Relaxed structures from a DFT study of Si2H6 adsorbed on Ir(111) precovered with 11.6 F per nm²

They can include metastable forms and reference structures, such as a clean host or a free molecule. Learned potentials proposed many of the starting structures, and made any amorphous part.

A slab (F12H6Ir96Si2), relaxed in rev-vdW-DF2 with the first 64 atoms held:
116
Lattice="10.9144 0 0 -5.4572 9.4522 0 0 0 27.5" pbc="T T F"
Ir 1.364 0.788 6
Ir 4.093 0.788 6
Ir 6.822 0.788 6
Ir 9.55 0.788 6
Ir 0 3.151 6
Ir 2.729 3.151 6
Ir 5.457 3.151 6
Ir 8.186 3.151 6
Ir -1.364 5.514 6
Ir 1.364 5.514 6
Ir 4.093 5.514 6
Ir 6.822 5.514 6
Ir -2.729 7.877 6
Ir 0 7.877 6
Ir 2.729 7.877 6
Ir 5.457 7.877 6
Ir 0 0 8.228
Ir 2.729 0 8.228
Ir 5.457 0 8.228
Ir 8.186 0 8.228
Ir -1.364 2.363 8.228
Ir 1.364 2.363 8.228
Ir 4.093 2.363 8.228
Ir 6.822 2.363 8.228
Ir -2.729 4.726 8.228
Ir 0 4.726 8.228
Ir 2.729 4.726 8.228
Ir 5.457 4.726 8.228
Ir -4.093 7.089 8.228
Ir -1.364 7.089 8.228
Ir 1.364 7.089 8.228
Ir 4.093 7.089 8.228
Ir 0 1.575 10.456
Ir 2.729 1.575 10.456
Ir 5.457 1.575 10.456
Ir 8.186 1.575 10.456
Ir -1.364 3.938 10.456
Ir 1.364 3.938 10.456
Ir 4.093 3.938 10.456
Ir 6.822 3.938 10.456
Ir -2.729 6.301 10.456
Ir 0 6.301 10.456
Ir 2.729 6.301 10.456
Ir 5.457 6.301 10.456
Ir -4.093 8.665 10.456
Ir -1.364 8.665 10.456
Ir 1.364 8.665 10.456
Ir 4.093 8.665 10.456
Ir 1.364 0.788 12.684
Ir 4.093 0.788 12.684
Ir 6.822 0.788 12.684
Ir 9.55 0.788 12.684
Ir 0 3.151 12.684
Ir 2.729 3.151 12.684
Ir 5.457 3.151 12.684
Ir 8.186 3.151 12.684
Ir -1.364 5.514 12.684
Ir 1.364 5.514 12.684
Ir 4.093 5.514 12.684
Ir 6.822 5.514 12.684
Ir -2.729 7.877 12.684
Ir 0 7.877 12.684
Ir 2.729 7.877 12.684
Ir 5.457 7.877 12.684
Ir -1.345 2.362 14.917
Ir 1.384 2.359 14.944
Ir 4.096 2.353 14.912
Ir 6.822 2.358 14.877
Ir -2.707 4.722 14.92
Ir 0.005 4.723 14.945
Ir 2.708 4.733 14.908
Ir 5.451 4.715 14.9
Ir -4.082 7.082 14.94
Ir 4.097 7.075 14.937
Ir -2.701 9.449 14.949
Ir 2.724 9.437 14.925
Ir 5.459 9.446 14.937
Ir 5.47 0.023 14.962
Ir -1.355 7.092 14.954
Ir 1.363 7.091 14.95
Ir 6.83 3.921 17.026
Ir 0.013 1.565 17.075
Ir 2.761 1.556 17.084
Ir -1.374 3.917 17.088
Ir 1.37 3.927 17.086
Ir -2.728 6.269 17.096
Ir 0.003 6.291 17.094
Ir 2.745 6.283 17.084
Ir 5.472 6.265 17.081
Ir -4.08 8.646 17.081
Ir 4.106 8.64 17.082
Ir -1.341 8.68 17.11
Ir 1.366 8.666 17.09
Ir 8.231 1.546 17.155
Ir 4.091 3.936 17.154
Ir 5.528 1.64 17.432
H 8.81 1.358 18.679
H 3.585 4.298 18.675
F 2.618 1.494 18.998
F 0.001 1.562 18.993
F -1.368 3.918 19.004
F 1.379 3.92 18.999
F -2.745 6.223 18.999
F 5.493 6.249 18.997
F -0.002 6.267 18.987
F 2.757 6.255 19
F 1.398 8.491 19.001
F -4.087 8.627 18.976
F 4.103 8.633 18.994
F -1.331 8.665 19.019
Si 7.134 1.709 19.303
Si 4.764 3.068 19.304
H 7.55 3.014 19.883
H 5.696 4.069 19.889
H 7.014 0.698 20.381
H 3.942 2.464 20.378

A slab (F12H6Ir96Si2), relaxed in rev-vdW-DF2 with the first 64 atoms held:
116
Lattice="10.9144 0 0 -5.4572 9.4522 0 0 0 27.5" pbc="T T F"
Ir 1.364 0.788 6
Ir 4.093 0.788 6
Ir 6.822 0.788 6
Ir 9.55 0.788 6
Ir 0 3.151 6
Ir 2.729 3.151 6
Ir 5.457 3.151 6
Ir 8.186 3.151 6
Ir -1.364 5.514 6
Ir 1.364 5.514 6
Ir 4.093 5.514 6
Ir 6.822 5.514 6
Ir -2.729 7.877 6
Ir 0 7.877 6
Ir 2.729 7.877 6
Ir 5.457 7.877 6
Ir 0 0 8.228
Ir 2.729 0 8.228
Ir 5.457 0 8.228
Ir 8.186 0 8.228
Ir -1.364 2.363 8.228
Ir 1.364 2.363 8.228
Ir 4.093 2.363 8.228
Ir 6.822 2.363 8.228
Ir -2.729 4.726 8.228
Ir 0 4.726 8.228
Ir 2.729 4.726 8.228
Ir 5.457 4.726 8.228
Ir -4.093 7.089 8.228
Ir -1.364 7.089 8.228
Ir 1.364 7.089 8.228
Ir 4.093 7.089 8.228
Ir 0 1.575 10.456
Ir 2.729 1.575 10.456
Ir 5.457 1.575 10.456
Ir 8.186 1.575 10.456
Ir -1.364 3.938 10.456
Ir 1.364 3.938 10.456
Ir 4.093 3.938 10.456
Ir 6.822 3.938 10.456
Ir -2.729 6.301 10.456
Ir 0 6.301 10.456
Ir 2.729 6.301 10.456
Ir 5.457 6.301 10.456
Ir -4.093 8.665 10.456
Ir -1.364 8.665 10.456
Ir 1.364 8.665 10.456
Ir 4.093 8.665 10.456
Ir 1.364 0.788 12.684
Ir 4.093 0.788 12.684
Ir 6.822 0.788 12.684
Ir 9.55 0.788 12.684
Ir 0 3.151 12.684
Ir 2.729 3.151 12.684
Ir 5.457 3.151 12.684
Ir 8.186 3.151 12.684
Ir -1.364 5.514 12.684
Ir 1.364 5.514 12.684
Ir 4.093 5.514 12.684
Ir 6.822 5.514 12.684
Ir -2.729 7.877 12.684
Ir 0 7.877 12.684
Ir 2.729 7.877 12.684
Ir 5.457 7.877 12.684
Ir 2.741 0 14.944
Ir -1.349 2.371 14.914
Ir 1.379 2.364 14.946
Ir 4.099 2.365 14.926
Ir 6.828 2.359 14.862
Ir -2.707 4.728 14.915
Ir 0.006 4.725 14.949
Ir 2.723 4.729 14.933
Ir 5.46 4.72 14.926
Ir -4.087 7.078 14.943
Ir -1.36 7.086 14.95
Ir 1.368 7.085 14.949
Ir 4.099 7.076 14.946
Ir -5.451 9.448 14.939
Ir 0.009 9.432 14.915
Ir 2.729 9.435 14.914
Ir 8.173 1.583 17.029
Ir -0.02 1.576 17.085
Ir 2.741 1.575 17.088
Ir -1.369 3.921 17.097
Ir 1.371 3.93 17.096
Ir -2.723 6.29 17.091
Ir 0.007 6.297 17.098
Ir 2.739 6.3 17.096
Ir 5.464 6.29 17.087
Ir -4.091 8.663 17.084
Ir -1.352 8.665 17.09
Ir 1.377 8.678 17.097
Ir 4.082 8.681 17.085
Ir 5.462 1.558 17.16
Ir 4.102 3.933 17.179
Ir 6.839 3.943 17.162
H 5.249 1.091 18.705
H 7.142 4.361 18.704
H 3.567 4.241 18.774
F 2.733 1.547 19.009
F -0.056 1.573 18.99
F -1.401 3.89 19.018
F 1.355 3.93 19.013
F -2.713 6.293 19.005
F 0.011 6.295 18.994
F 2.73 6.314 19.013
F 5.482 6.31 19.008
F -4.092 8.664 18.98
F -1.349 8.655 19.004
F 1.388 8.721 19.018
F 4.067 8.714 18.99
Si 6.297 2.665 19.122
H 7.395 2.029 19.911
Si 4.449 3.734 20.069
H 4.738 5.018 20.747
H 3.48 2.849 20.755

A slab (F12H6Ir96Si2), relaxed in rev-vdW-DF2 with the first 64 atoms held:
116
Lattice="10.9144 0 0 -5.4572 9.4522 0 0 0 27.5" pbc="T T F"
Ir 1.364 0.788 6
Ir 4.093 0.788 6
Ir 6.822 0.788 6
Ir 9.55 0.788 6
Ir 0 3.151 6
Ir 2.729 3.151 6
Ir 5.457 3.151 6
Ir 8.186 3.151 6
Ir -1.364 5.514 6
Ir 1.364 5.514 6
Ir 4.093 5.514 6
Ir 6.822 5.514 6
Ir -2.729 7.877 6
Ir 0 7.877 6
Ir 2.729 7.877 6
Ir 5.457 7.877 6
Ir 0 0 8.228
Ir 2.729 0 8.228
Ir 5.457 0 8.228
Ir 8.186 0 8.228
Ir -1.364 2.363 8.228
Ir 1.364 2.363 8.228
Ir 4.093 2.363 8.228
Ir 6.822 2.363 8.228
Ir -2.729 4.726 8.228
Ir 0 4.726 8.228
Ir 2.729 4.726 8.228
Ir 5.457 4.726 8.228
Ir -4.093 7.089 8.228
Ir -1.364 7.089 8.228
Ir 1.364 7.089 8.228
Ir 4.093 7.089 8.228
Ir 0 1.575 10.456
Ir 2.729 1.575 10.456
Ir 5.457 1.575 10.456
Ir 8.186 1.575 10.456
Ir -1.364 3.938 10.456
Ir 1.364 3.938 10.456
Ir 4.093 3.938 10.456
Ir 6.822 3.938 10.456
Ir -2.729 6.301 10.456
Ir 0 6.301 10.456
Ir 2.729 6.301 10.456
Ir 5.457 6.301 10.456
Ir -4.093 8.665 10.456
Ir -1.364 8.665 10.456
Ir 1.364 8.665 10.456
Ir 4.093 8.665 10.456
Ir 1.364 0.788 12.684
Ir 4.093 0.788 12.684
Ir 6.822 0.788 12.684
Ir 9.55 0.788 12.684
Ir 0 3.151 12.684
Ir 2.729 3.151 12.684
Ir 5.457 3.151 12.684
Ir 8.186 3.151 12.684
Ir -1.364 5.514 12.684
Ir 1.364 5.514 12.684
Ir 4.093 5.514 12.684
Ir 6.822 5.514 12.684
Ir -2.729 7.877 12.684
Ir 0 7.877 12.684
Ir 2.729 7.877 12.684
Ir 5.457 7.877 12.684
Ir 5.477 0.002 14.926
Ir 10.909 0.003 14.916
Ir 1.377 2.349 14.944
Ir -1.338 2.373 14.918
Ir 4.096 2.352 14.942
Ir 6.82 2.373 14.91
Ir -2.72 4.715 14.919
Ir 0.001 4.731 14.942
Ir 2.733 4.72 14.945
Ir 5.469 4.727 14.941
Ir -1.366 7.087 14.93
Ir 1.363 7.084 14.942
Ir 4.106 7.086 14.941
Ir 6.816 7.082 14.908
Ir -2.725 9.44 14.929
Ir 2.74 9.434 14.91
Ir 8.204 1.574 17.033
Ir -0.003 1.561 17.089
Ir 2.736 1.555 17.087
Ir 5.499 1.584 17.079
Ir -1.368 3.929 17.093
Ir 1.366 3.929 17.088
Ir 4.104 3.924 17.083
Ir 6.849 3.924 17.089
Ir -0.005 6.301 17.088
Ir 2.73 6.3 17.083
Ir 5.455 6.291 17.071
Ir -1.324 8.679 17.146
Ir 1.403 8.677 17.082
Ir 4.102 8.679 17.087
Ir -2.714 6.296 17.205
Ir -4.082 8.664 17.204
H -0.628 9.06 18.657
H -2.593 5.812 18.758
H -4.449 9.006 18.756
F -0.044 1.567 19.01
F 2.723 1.56 19.01
F 5.584 1.612 19.009
F -1.378 3.877 19.012
F 1.368 3.925 18.983
F 4.099 3.907 18.979
F 6.864 3.915 19.008
F 5.348 6.222 18.986
F -0.002 6.281 19.011
F 2.719 6.296 18.979
F 1.478 8.731 19.011
F 4.106 8.69 19.007
Si -3.25 7.568 19.211
Si -1.377 8.643 20.044
H 6.776 7.056 20.286
H 3.838 0.494 20.703
H -0.376 7.776 20.706

A slab (F12Ir96), relaxed in rev-vdW-DF2 with the first 64 atoms held:
108
Lattice="10.9144 0 0 -5.4572 9.4522 0 0 0 27.5" pbc="T T F"
Ir 1.364 0.788 6
Ir 4.093 0.788 6
Ir 6.822 0.788 6
Ir 9.55 0.788 6
Ir 0 3.151 6
Ir 2.729 3.151 6
Ir 5.457 3.151 6
Ir 8.186 3.151 6
Ir -1.364 5.514 6
Ir 1.364 5.514 6
Ir 4.093 5.514 6
Ir 6.822 5.514 6
Ir -2.729 7.877 6
Ir 0 7.877 6
Ir 2.729 7.877 6
Ir 5.457 7.877 6
Ir 0 0 8.228
Ir 2.729 0 8.228
Ir 5.457 0 8.228
Ir 8.186 0 8.228
Ir -1.364 2.363 8.228
Ir 1.364 2.363 8.228
Ir 4.093 2.363 8.228
Ir 6.822 2.363 8.228
Ir -2.729 4.726 8.228
Ir 0 4.726 8.228
Ir 2.729 4.726 8.228
Ir 5.457 4.726 8.228
Ir -4.093 7.089 8.228
Ir -1.364 7.089 8.228
Ir 1.364 7.089 8.228
Ir 4.093 7.089 8.228
Ir 0 1.575 10.456
Ir 2.729 1.575 10.456
Ir 5.457 1.575 10.456
Ir 8.186 1.575 10.456
Ir -1.364 3.938 10.456
Ir 1.364 3.938 10.456
Ir 4.093 3.938 10.456
Ir 6.822 3.938 10.456
Ir -2.729 6.301 10.456
Ir 0 6.301 10.456
Ir 2.729 6.301 10.456
Ir 5.457 6.301 10.456
Ir -4.093 8.665 10.456
Ir -1.364 8.665 10.456
Ir 1.364 8.665 10.456
Ir 4.093 8.665 10.456
Ir 1.364 0.788 12.684
Ir 4.093 0.788 12.684
Ir 6.822 0.788 12.684
Ir 9.55 0.788 12.684
Ir 0 3.151 12.684
Ir 2.729 3.151 12.684
Ir 5.457 3.151 12.684
Ir 8.186 3.151 12.684
Ir -1.364 5.514 12.684
Ir 1.364 5.514 12.684
Ir 4.093 5.514 12.684
Ir 6.822 5.514 12.684
Ir -2.729 7.877 12.684
Ir 0 7.877 12.684
Ir 2.729 7.877 12.684
Ir 5.457 7.877 12.684
Ir -1.335 2.369 14.919
Ir 4.076 2.35 14.882
Ir 6.83 2.358 14.852
Ir -2.699 4.739 14.92
Ir 2.715 4.734 14.926
Ir 5.46 4.747 14.881
Ir 0.004 9.421 14.92
Ir 2.738 9.424 14.919
Ir 1.371 2.357 14.953
Ir 0.008 4.723 14.962
Ir -4.083 7.09 14.952
Ir -1.356 7.084 14.96
Ir 1.371 7.083 14.962
Ir 4.101 7.087 14.953
Ir -5.451 9.449 14.953
Ir -2.724 9.443 14.953
Ir 5.495 1.613 17.041
Ir 8.142 1.601 17.035
Ir 4.152 3.904 17.034
Ir 6.808 3.887 17.04
Ir -0.015 1.577 17.097
Ir 2.781 1.59 17.101
Ir -1.393 3.912 17.107
Ir 1.402 3.927 17.106
Ir 5.471 6.249 17.101
Ir -2.73 6.272 17.104
Ir 0.015 6.293 17.111
Ir 2.757 6.274 17.105
Ir -4.086 8.661 17.099
Ir -1.339 8.68 17.104
Ir 1.373 8.702 17.108
Ir 4.084 8.677 17.097
F -0.028 1.575 18.994
F 2.842 1.624 19.008
F -1.44 3.875 19.013
F 1.419 3.924 19.002
F 5.472 6.176 19.007
F -2.736 6.253 18.999
F 0.019 6.29 19
F 2.769 6.26 19.001
F -4.084 8.659 18.989
F -1.327 8.694 19
F 4.08 8.688 18.994
F 1.382 8.759 19.013
